Relaxed structures from a DFT study of the aqueous cleavage of the Si-N bond of Si(NH2)2(OH)-NHSiH3 (a cluster model of silicon nitride) by acid hydrolysis with H3O⁺; no further explicit waters

They can include metastable forms and fragments. Learned potentials proposed many of the starting structures.

The reactants' complex (12 H, 3 N, 2 O and 2 Si atoms, charge +1, singlet), relaxed in B3LYP-D4 in a continuum of water:
19
pbc="F F F"
N 0.635 1.365 -2.018
Si 0.346 0.481 -0.411
N 1.769 -0.181 0.191
O -0.17 1.75 0.451
N -0.743 -0.756 -0.802
Si -0.804 -2.393 -0.202
O -1.065 1.407 2.934
H 1.283 2.158 -1.913
H -0.23 1.753 -2.421
H 2.212 -1.007 -0.205
H 2.412 0.363 0.761
H -0.501 1.614 1.383
H -1.541 -0.494 -1.386
H -1 -2.439 1.269
H 0.454 -3.115 -0.515
H -1.945 -3.059 -0.873
H -1.773 0.743 2.969
H -0.378 1.063 3.527
H 1.038 0.749 -2.737

The products' complex (12 H, 3 N, 2 O and 2 Si atoms, charge +1, singlet), relaxed in B3LYP-D4 in a continuum of water:
19
pbc="F F F"
N -1.327 -1.477 -0.25
Si -1.266 0.091 0.737
N -2.782 0.475 1.332
O -0.22 -0.435 1.868
N 1.657 1.119 -1.426
Si 2.738 0.019 -0.587
O -0.764 1.219 -0.287
H -0.399 -1.773 -0.588
H -1.926 -1.389 -1.082
H -3.22 -0.03 2.098
H -3.433 1.075 0.83
H 0.003 0.126 2.627
H 1.972 2.093 -1.442
H 4.052 -0.153 -1.258
H 2.053 -1.294 -0.522
H 2.949 0.562 0.774
H 1.45 0.854 -2.393
H 0.162 1.184 -0.724
H -1.7 -2.268 0.294

An intermediate (12 H, 3 N, 2 O and 2 Si atoms, charge +1, singlet), relaxed in B3LYP-D4 in a continuum of water:
19
pbc="F F F"
N 1.672 0.129 0.635
Si -0.319 0.005 0.655
N -2.253 -0.108 0.827
O -0.428 1.476 1.427
N -0.397 -0.104 -1.065
Si 0.757 -0.04 -2.36
O -0.249 -1.366 1.597
H 2.043 0.957 0.153
H 2.142 -0.686 0.223
H -2.64 -0.98 0.452
H -2.531 -0.07 1.813
H 0.366 2.004 1.588
H -1.342 -0.219 -1.434
H 1.532 1.229 -2.342
H 1.748 -1.146 -2.274
H 0.007 -0.147 -3.632
H -2.741 0.663 0.359
H 0.601 -1.788 1.783
H 2.032 0.193 1.595

An intermediate (12 H, 3 N, 2 O and 2 Si atoms, charge +1, singlet), relaxed in B3LYP-D4 in a continuum of water:
19
pbc="F F F"
N 1.58 1.133 -0.441
Si 0.076 0.476 0.023
N -0.728 2.283 -0.007
O -1.026 -0.096 -1.093
N 0.82 -1.342 0.048
Si -0.368 -2.713 0.059
O -0.334 0.249 1.623
H 2.427 0.587 -0.562
H 1.75 2.125 -0.576
H -1.723 2.284 0.248
H -0.266 2.93 0.643
H -1.727 0.478 -1.429
H 1.433 -1.456 -0.769
H -0.712 -3.008 -1.343
H 0.331 -3.864 0.675
H -1.538 -2.332 0.867
H -0.775 0.959 2.109
H -0.67 2.72 -0.934
H 1.449 -1.414 0.858
